Relaxed structures from a DFT study of a free-standing (101) film of 8 cation layers cut from polar orthorhombic (Pca21) Hf0.5Zr0.5O2; polar axis c, Hf and Zr in alternate planes, with 4 H2O taken up on each face per 37 Å² cell

They can include metastable forms, forms that only their symmetry keeps from distorting, and reference structures, such as a clean host or a free molecule. Many lattices were held, and may come from another functional. Learned potentials proposed many of the starting structures, and made any amorphous part.

A film (16 H, 8 Hf, 40 O and 8 Zr atoms), relaxed in r2SCAN+rVV10:
72
Lattice="5.0387 0 0 0 7.3042 0 0 0 35.4" pbc="T T F"
H 0.924 2.297 6.983
O 1.174 2.118 7.891
H 1.261 3.016 8.373
H 2.134 0.886 8.655
H 1.755 5.014 8.906
H 0.159 1.087 9.068
O 2.431 0.185 9.274
O 1.368 4.222 9.291
H 3.423 0.361 9.475
O 4.857 0.649 9.868
H 4.216 2.612 10.264
H 3.365 5.686 10.448
O 4.383 3.202 11.012
O 2.687 5.749 11.129
Hf 1.317 0.21 11.263
O 2.104 2.111 11.329
Zr 1.212 4.031 11.358
O 0.228 5.839 11.777
O 0.189 1.004 12.812
Zr 3.607 2.176 12.854
O 2.609 0.135 13.015
O 2.414 4.047 13.024
Hf 3.732 5.643 13.175
O 4.915 3.839 13.45
O 2.684 2.116 14.696
O 4.763 6.424 14.717
Zr 1.331 0.336 14.76
O 2.388 5.607 14.925
Hf 1.347 3.744 14.982
O 0.258 1.996 15.475
O 2.347 0.268 16.545
O 0.271 4.538 16.521
Zr 3.698 5.747 16.628
O 2.645 3.679 16.715
Hf 3.7 1.863 16.81
O 4.762 0.103 17.329
O 4.723 2.665 18.379
Zr 1.323 3.846 18.441
O 2.631 5.656 18.363
O 2.355 1.804 18.556
Hf 1.321 7.275 18.658
O 0.223 5.501 19.149
O 0.279 0.755 20.229
O 2.365 3.777 20.21
Zr 3.686 1.957 20.266
O 2.655 7.202 20.369
Hf 3.704 5.38 20.513
O 4.772 3.601 21.023
O 2.597 1.857 21.986
Zr 1.314 0.051 22.101
O 4.67 6.169 22.106
O 2.252 5.35 22.181
Hf 1.347 3.467 22.35
O 0.23 1.725 22.898
O 2.438 0.016 23.806
O 2.837 3.461 23.909
Zr 3.52 5.457 23.95
O 0.346 4.403 23.959
Hf 3.691 1.608 24.191
H 0.365 3.773 24.732
O 4.713 7.078 24.772
H 0.591 6.992 25.06
O 4.999 2.41 25.619
H 1.422 1.79 25.845
O 2.838 5.404 25.901
O 2.384 1.534 26.028
H 2.97 6.266 26.314
H 4.658 2.727 26.468
H 2.664 2.208 26.698
H 3.061 4.301 26.939
O 3.273 3.51 27.551
H 2.915 3.717 28.417

A film (16 H, 8 Hf, 40 O and 8 Zr atoms), relaxed in r2SCAN+rVV10:
72
Lattice="5.0387 0 0 0 7.3042 0 0 0 35" pbc="T T F"
H 0.94 2.286 6.977
O 1.171 2.105 7.89
H 1.256 3.004 8.373
H 2.128 0.876 8.654
H 1.747 4.999 8.904
H 0.153 1.071 9.062
O 2.424 0.173 9.271
O 1.358 4.209 9.289
H 3.416 0.348 9.472
O 4.85 0.637 9.864
H 4.214 2.592 10.263
H 3.358 5.671 10.445
O 4.375 3.186 11.009
O 2.679 5.734 11.126
Hf 1.31 0.196 11.259
O 2.096 2.097 11.328
Zr 1.203 4.016 11.357
O 0.219 5.826 11.773
O 0.181 0.99 12.809
Zr 3.6 2.162 12.852
O 2.601 0.121 13.012
O 2.407 4.033 13.022
Hf 3.724 5.63 13.172
O 4.908 3.826 13.446
O 2.675 2.102 14.694
O 4.754 6.411 14.715
Zr 1.322 0.323 14.757
O 2.38 5.594 14.922
Hf 1.339 3.732 14.98
O 0.248 1.983 15.472
O 2.334 0.252 16.544
O 0.262 4.526 16.519
Zr 3.689 5.733 16.628
O 2.634 3.666 16.712
Hf 3.688 1.849 16.806
O 4.749 0.091 17.329
O 4.709 2.655 18.374
Zr 1.311 3.832 18.441
O 2.62 5.637 18.362
O 2.343 1.794 18.55
Hf 1.312 7.26 18.654
O 0.213 5.491 19.15
O 0.277 0.751 20.225
O 2.345 3.758 20.218
Zr 3.677 1.94 20.259
O 2.649 7.189 20.356
Hf 3.692 5.365 20.517
O 4.754 3.588 21.018
O 2.596 1.823 21.988
Zr 1.31 0.033 22.096
O 4.657 6.177 22.1
O 2.243 5.346 22.176
Hf 1.341 3.452 22.335
O 0.228 1.713 22.905
O 2.396 7.297 23.839
O 2.822 3.448 23.861
O 0.339 4.416 23.936
Zr 3.509 5.455 23.968
Hf 3.662 1.603 24.169
H 0.311 3.768 24.702
O 4.647 7.086 24.826
H 0.536 7.042 25.087
O 5.007 2.453 25.578
H 1.468 2.017 25.869
O 2.977 5.157 25.925
O 2.437 1.78 26.026
H 2.544 4.308 26.07
H 4.551 2.708 26.387
H 2.439 1.002 26.67
H 2.662 6.268 27.019
O 2.46 7.048 27.621
H 1.608 6.857 28.023

A film (16 H, 8 Hf, 40 O and 8 Zr atoms), relaxed in r2SCAN+rVV10:
72
Lattice="5.0387 0 0 0 7.3042 0 0 0 33.6" pbc="T T F"
O 4.124 5.35 6.989
H 0.433 0.968 7.118
H 4.549 6.218 7.116
H 2.283 4.101 7.199
H 4.831 4.709 7.176
H 2.308 1.907 7.705
O 1.628 3.595 7.699
H 3.52 0.822 7.831
O 2.504 0.941 7.821
O 5.011 0.657 7.904
H 3.249 5.694 8.451
H 4.445 2.432 8.644
O 2.662 5.845 9.234
O 4.415 3.127 9.32
Hf 1.285 0.242 9.555
Zr 1.329 4.042 9.703
O 0.216 5.753 9.696
O 1.92 2.09 10.21
O 4.544 0.624 10.615
Hf 3.865 5.91 11.169
Zr 3.792 2.358 11.302
O 2.562 4.277 11.428
O 2.09 7.04 11.468
O 0.024 4.025 11.566
O 2.564 2.091 12.967
O 4.568 6.46 12.969
O 0.044 1.915 13.125
Hf 1.304 3.775 13.209
Zr 1.331 0.24 13.31
O 2.022 5.582 13.817
O 4.571 4.075 14.332
Hf 3.834 2.112 14.822
Zr 3.84 5.875 14.931
O 2.567 0.441 15.031
O 2.049 3.22 15.136
O 0.033 0.29 15.209
O 4.558 2.642 16.64
O 2.573 5.586 16.578
O 0.048 5.457 16.787
Hf 1.332 7.282 16.841
Zr 1.309 3.732 16.961
O 2.08 1.784 17.397
O 4.714 0.306 18.134
Hf 3.812 5.608 18.464
Zr 3.806 2.068 18.609
O 2.578 3.924 18.644
O 2.139 6.803 18.71
O 0.046 3.75 18.892
O 2.465 1.753 20.187
O 4.525 6.068 20.283
Hf 1.37 3.474 20.516
Zr 1.206 7.255 20.501
O 5.005 1.779 20.675
O 2.041 5.358 20.74
O 2.508 0.053 22.092
O 2.767 3.402 22.145
O 0.213 4.191 22.139
Zr 3.527 5.428 22.127
Hf 3.699 1.631 22.291
O 4.995 7.095 22.535
H 0.309 3.577 22.912
H 0.609 7.06 23.242
O 0.052 2.193 23.768
H 1.548 1.706 24.083
O 3.108 5.517 24.153
O 2.515 1.492 24.273
H 3.026 6.404 24.523
H 4.756 2.604 24.583
H 2.792 2.19 24.91
H 3.35 4.372 25.146
O 3.551 3.527 25.683
H 3.535 3.764 26.611
